Relaxed point defects in FeGeSi30 (P1)

Each is one defect in a periodic cell, named by the atoms that it adds and removes. Nearby atoms may have rearranged, and its site needn't be the most stable one. Unless it was free, the lattice is the bulk crystal's, which may come from another functional.

One interstitial Se atom (Fe2Ge2SeSi60, charge -2), loosely relaxed in r2SCAN:
65
Lattice="5.1526 -2.0226 -8.5232 5.155 -8.7595 -0.0009 -12.0228 -8.759 -0.0014" pbc="T T T"
Fe -1.727 -19.503 -8.523
Fe 1.359 -10.443 -8.249
Si -0.645 -9.342 -8.245
Si 2.591 -14.346 -8.025
Si -5.244 -12.203 -8.028
Si 3.06 -11.995 -8.025
Si 6.004 -5.679 -7.988
Si -0.722 -7.033 -7.679
Si -4.309 -15.966 -7.458
Si 6.853 -9.39 -7.474
Si 8.655 -10.864 -6.993
Ge -0.966 -13.365 -6.857
Ge 2.579 -4.335 -6.937
Si 0.161 -11.348 -6.736
Si 3.384 -8.106 -6.489
Si 0.941 -14.739 -6.393
Si -5.177 -8.12 -6.415
Si 4.291 -5.92 -6.391
Se -1.615 -9.709 -6.121
Si 4.233 -11.773 -5.926
Si 5.119 -9.592 -5.866
Si -4.452 -11.891 -5.817
Si -3.787 -9.712 -5.461
Si -0.04 -6.761 -5.412
Si -3.505 -15.515 -5.298
Si 0.786 -4.532 -5.334
Si -2.696 -13.346 -5.241
Si -1.736 -16.984 -4.836
Si -7.744 -10.409 -4.814
Si 1.691 -8.285 -4.845
Si 0.892 -10.508 -4.657
Si -3.416 -5.374 -4.256
Si -6.117 -11.983 -4.193
Si 2.659 -11.949 -4.198
Si 5.085 -5.418 -4.221
Si -5.181 -15.66 -3.689
Si 5.983 -9.067 -3.72
Si -1.733 -6.929 -3.746
Si -2.725 -9.075 -3.429
Si -1.755 -12.765 -3.166
Si -9.468 -10.565 -3.202
Si 1.679 -3.991 -3.213
Si -0.911 -10.565 -3.109
Si -5.972 -7.746 -2.758
Si -0.006 -14.266 -2.692
Si 2.511 -7.757 -2.676
Si 3.341 -5.57 -2.668
Si -5.169 -11.365 -2.098
Si 3.493 -11.345 -2.087
Si 4.327 -9.159 -2.046
Si -4.325 -9.123 -1.737
Si -4.258 -15.155 -1.573
Si -3.482 -12.921 -1.574
Si -0.879 -6.319 -1.626
Si -0.002 -4.152 -1.584
Si -8.584 -10.057 -1.053
Si -7.631 -7.882 -1.124
Si 0.789 -7.864 -1.075
Si -0.157 -10.008 -0.953
Si -4.146 -4.813 -0.663
Si -7.761 -13.86 -0.553
Si -6.91 -11.67 -0.561
Si 1.704 -11.404 -0.607
Si -2.669 -6.558 -0.148
Si -6.025 -15.42 -0.029

One interstitial Se atom (Fe2Ge2SeSi60, atomic moments summing to 1.9 μB), loosely relaxed in r2SCAN:
65
Lattice="5.1526 -2.0226 -8.5232 5.155 -8.7595 -0.0009 -12.0228 -8.759 -0.0014" pbc="T T T"
Si 2.516 -8.718 -8.517
Fe 5.126 -2.032 -8.491
Si -0.054 -17.972 -8.341
Se -2.233 -17.311 -8.057
Si 3.345 -12.26 -8.063
Si -5.143 -12.166 -8.076
Si 2.575 -14.486 -8.015
Si 5.803 -5.529 -7.998
Si -1.692 -9.466 -7.483
Si -0.879 -7.266 -7.479
Si 7.446 -7.065 -7.458
Si 6.751 -9.361 -7.427
Ge -0.857 -13.188 -6.95
Si 0.082 -10.948 -7.012
Si 8.467 -10.94 -7.045
Ge 2.43 -4.386 -6.911
Si 0.911 -14.705 -6.402
Si 3.36 -8.091 -6.383
Si 4.184 -5.874 -6.375
Si -4.926 -8.169 -6.267
Si -4.269 -11.81 -5.887
Si 4.171 -11.764 -5.907
Si 5.054 -9.595 -5.82
Si -3.28 -9.684 -5.718
Si -3.474 -15.503 -5.379
Si -2.603 -13.334 -5.311
Si -0.071 -6.765 -5.325
Si 0.668 -4.545 -5.345
Si -1.705 -17.043 -4.887
Si -7.747 -10.466 -4.912
Si 0.83 -10.452 -4.832
Si 1.661 -8.259 -4.778
Si -6.028 -11.97 -4.331
Si 2.508 -11.976 -4.296
Si -3.448 -5.42 -4.261
Si 5.123 -5.399 -4.272
Si -5.19 -15.701 -3.759
Si 5.947 -9.118 -3.676
Si -1.741 -6.931 -3.702
Si -2.498 -9.148 -3.603
Si 1.591 -4.024 -3.269
Si 2.548 -1.866 -3.28
Si -1.704 -12.83 -3.202
Si -0.815 -10.659 -3.176
Si 3.297 -5.558 -2.8
Si -5.951 -7.816 -2.734
Si -5.169 -5.611 -2.69
Si 2.539 -7.777 -2.638
Si -5.144 -11.498 -2.181
Si 3.36 -11.481 -2.177
Si -4.259 -9.303 -2.049
Si 4.231 -9.312 -2.028
Si -4.168 -15.195 -1.718
Si -3.421 -12.986 -1.617
Si -0.901 -6.412 -1.577
Si -0.071 -4.197 -1.6
Si -8.561 -10.119 -1.156
Si -0.003 -10.13 -1.052
Si -7.646 -7.959 -1.141
Si 0.813 -7.917 -1.052
Si -8.199 -13.518 -0.704
Si -6.869 -11.625 -0.611
Si -4.329 -5.134 -0.553
Si -3.484 -2.945 -0.563
Fe -3.447 -8.794 -0.017

One interstitial Se atom (Fe2Ge2SeSi60, charge +2, atomic moments summing to 2.2 μB), loosely relaxed in r2SCAN:
65
Lattice="5.1526 -2.0226 -8.5232 5.155 -8.7595 -0.0009 -12.0228 -8.759 -0.0014" pbc="T T T"
Fe -1.654 -19.476 -8.522
Fe 1.138 -12.226 -8.459
Se 2.771 -8.354 -8.503
Si 2.649 -14.447 -7.983
Si -5.156 -12.159 -8.023
Si 3.422 -12.216 -7.981
Si 6.069 -5.61 -7.99
Si -4.251 -15.897 -7.473
Si 6.952 -9.33 -7.451
Si -1.744 -9.381 -7.424
Si -0.798 -7.236 -7.415
Si 8.732 -10.818 -7
Ge -0.851 -13.161 -6.905
Ge 2.625 -4.269 -6.919
Si -0.059 -10.887 -6.799
Si -0.012 -16.807 -6.392
Si 0.938 -14.658 -6.376
Si 4.389 -5.778 -6.377
Si 3.592 -7.95 -6.22
Si -4.273 -11.706 -5.872
Si 4.302 -11.71 -5.859
Si 5.241 -9.559 -5.839
Si -3.457 -9.521 -5.84
Si -3.447 -15.419 -5.329
Si -2.599 -13.244 -5.281
Si 0.054 -6.655 -5.304
Si 0.868 -4.454 -5.31
Si -1.734 -16.918 -4.819
Si -7.681 -10.353 -4.823
Si 1.753 -8.191 -4.776
Si 0.915 -10.387 -4.748
Si 1.774 -14.078 -4.253
Si -5.987 -11.883 -4.288
Si -6.832 -14.067 -4.226
Si 2.629 -11.885 -4.24
Si -5.129 -15.594 -3.715
Si -2.52 -9.054 -3.732
Si 6.054 -9.021 -3.691
Si -1.688 -6.853 -3.725
Si -1.668 -12.746 -3.173
Si -0.816 -10.553 -3.182
Si -9.398 -10.526 -3.223
Si 1.752 -3.935 -3.202
Si -5.99 -7.716 -2.707
Si 2.646 -7.676 -2.65
Si -5.108 -5.544 -2.688
Si 3.445 -5.476 -2.668
Si -4.294 -9.26 -2.233
Si -5.11 -11.455 -2.148
Si 3.464 -11.346 -2.108
Si 4.376 -9.163 -2.025
Si -0.64 -6.271 -1.707
Si -4.252 -15.147 -1.584
Si -3.385 -12.952 -1.578
Si 0.055 -4.058 -1.588
Si -8.552 -10.049 -1.081
Si -0.013 -10.007 -1.056
Si -7.665 -7.879 -1.068
Si 0.933 -7.856 -1.043
Si -6.85 -11.605 -0.571
Si -4.329 -4.919 -0.557
Si -7.695 -13.799 -0.543
Si 1.731 -11.517 -0.539
Si -4.203 -8.013 -0.22
Si -5.998 -15.368 -0.006

One interstitial Se atom (Fe2Ge2SeSi60, charge -1, atomic moments summing to 1.1 μB), loosely relaxed in r2SCAN:
65
Lattice="5.1526 -2.0226 -8.5232 5.155 -8.7595 -0.0009 -12.0228 -8.759 -0.0014" pbc="T T T"
Si 2.518 -8.712 -8.514
Si -0.08 -18.026 -8.389
Fe -6.903 -10.826 -8.355
Si 3.343 -12.254 -8.064
Si -5.15 -12.164 -8.098
Se -2.243 -17.332 -8.038
Si 2.58 -14.484 -8.023
Si 5.814 -5.531 -7.999
Si -1.692 -9.466 -7.49
Si -0.874 -7.266 -7.476
Si 7.447 -7.076 -7.459
Si 6.73 -9.363 -7.42
Si 8.424 -10.958 -7.082
Ge -0.851 -13.189 -6.964
Si 0.087 -10.944 -7.016
Ge 2.4 -4.397 -6.894
Si 0.916 -14.708 -6.406
Si 3.355 -8.081 -6.377
Si 4.183 -5.864 -6.38
Si -4.93 -8.177 -6.32
Si -4.267 -11.813 -5.904
Si 4.167 -11.757 -5.903
Si 5.047 -9.584 -5.82
Si -3.288 -9.679 -5.727
Si -3.466 -15.505 -5.386
Si -2.598 -13.334 -5.32
Si -0.082 -6.776 -5.306
Si 0.648 -4.557 -5.33
Si -1.695 -17.052 -4.913
Si -7.765 -10.471 -4.947
Si 0.833 -10.446 -4.829
Si 1.67 -8.253 -4.756
Si -6.033 -11.963 -4.352
Si 2.52 -11.955 -4.269
Si -3.444 -5.406 -4.262
Si 5.126 -5.397 -4.277
Si -5.186 -15.706 -3.772
Si 5.931 -9.12 -3.671
Si -1.758 -6.936 -3.694
Si -2.509 -9.153 -3.607
Si 1.59 -4.023 -3.266
Si 2.55 -1.861 -3.293
Si -1.697 -12.832 -3.21
Si -0.814 -10.656 -3.175
Si 3.297 -5.559 -2.802
Si -5.961 -7.821 -2.747
Si -5.167 -5.618 -2.695
Si 2.584 -7.795 -2.617
Si -5.145 -11.503 -2.197
Si 3.391 -11.416 -2.154
Si -4.267 -9.305 -2.052
Si 4.334 -9.253 -1.895
Si -4.182 -15.185 -1.723
Si -3.416 -12.985 -1.631
Si -0.897 -6.41 -1.579
Si -0.077 -4.188 -1.599
Si -8.569 -10.128 -1.162
Si 0.001 -10.123 -1.052
Si -7.657 -7.959 -1.148
Si 0.825 -7.909 -1.056
Si -8.188 -13.542 -0.702
Si -6.871 -11.633 -0.625
Si -4.326 -5.129 -0.558
Si -3.476 -2.938 -0.565
Fe -3.447 -8.789 -0.024

One interstitial Se atom (Fe2Ge2SeSi60, charge +1, atomic moments summing to 1.3 μB), loosely relaxed in r2SCAN:
65
Lattice="5.1526 -2.0226 -8.5232 5.155 -8.7595 -0.0009 -12.0228 -8.759 -0.0014" pbc="T T T"
Si 2.54 -14.516 -8.083
Si 3.342 -12.3 -8.125
Si 5.996 -5.685 -8.07
Si -5.315 -12.179 -8.025
Si -1.711 -9.45 -7.553
Si 7.71 -7.261 -7.572
Si 6.825 -9.461 -7.5
Si -0.878 -7.256 -7.546
Si 0.074 -10.933 -7.093
Fe -6.335 -10.35 -7.062
Ge -0.885 -13.149 -7.015
Ge 2.54 -4.461 -7.018
Si 3.348 -2.236 -6.886
Si 0.857 -14.693 -6.466
Si 3.36 -8.13 -6.48
Si 4.299 -5.972 -6.485
Si -5.11 -8.123 -6.434
Si 4.251 -11.845 -5.989
Si 5.051 -9.644 -5.991
Si -4.307 -11.843 -5.921
Si -3.41 -9.667 -5.916
Si -3.457 -15.564 -5.434
Si -2.615 -13.363 -5.372
Si -0.059 -6.777 -5.392
Si 0.795 -4.601 -5.397
Si -1.731 -17.068 -4.885
Si 0.832 -10.475 -4.911
Si 1.667 -8.288 -4.873
Si -7.753 -10.495 -4.819
Si 2.519 -12.028 -4.433
Si 5.14 -5.44 -4.355
Si 1.679 -14.213 -4.332
Si -6.018 -12.001 -4.322
Si 6.076 -9.171 -3.953
Si -5.171 -15.712 -3.815
Si -2.594 -9.134 -3.771
Si -1.751 -6.948 -3.787
Si -1.75 -12.835 -3.265
Si -0.885 -10.658 -3.312
Si 1.704 -4.119 -3.279
Si 2.551 -1.918 -3.215
Si -0.048 -14.371 -2.754
Si -6.016 -7.811 -2.733
Si 2.514 -7.75 -2.742
Si 3.469 -5.603 -2.721
Se 4.271 -9.436 -2.33
Si -1.803 -2.938 -2.294
Si -5.204 -11.46 -2.172
Si -4.28 -9.285 -2.116
Si -4.267 -15.183 -1.713
Si -3.478 -12.983 -1.685
Si -0.878 -6.473 -1.661
Si 0.009 -4.281 -1.66
Si -0.046 -10.167 -1.178
Si -7.745 -7.943 -1.153
Si -8.71 -10.075 -1.08
Si 0.847 -7.996 -1.107
Si 1.667 -11.703 -0.656
Si -7.698 -13.811 -0.599
Si -6.969 -11.591 -0.629
Si -4.325 -5.147 -0.632
Si 4.327 -7.943 -0.228
Si -5.896 -15.231 -0.067
Fe -3.442 -8.807 -0.09
Si -2.635 -6.719 -0.088
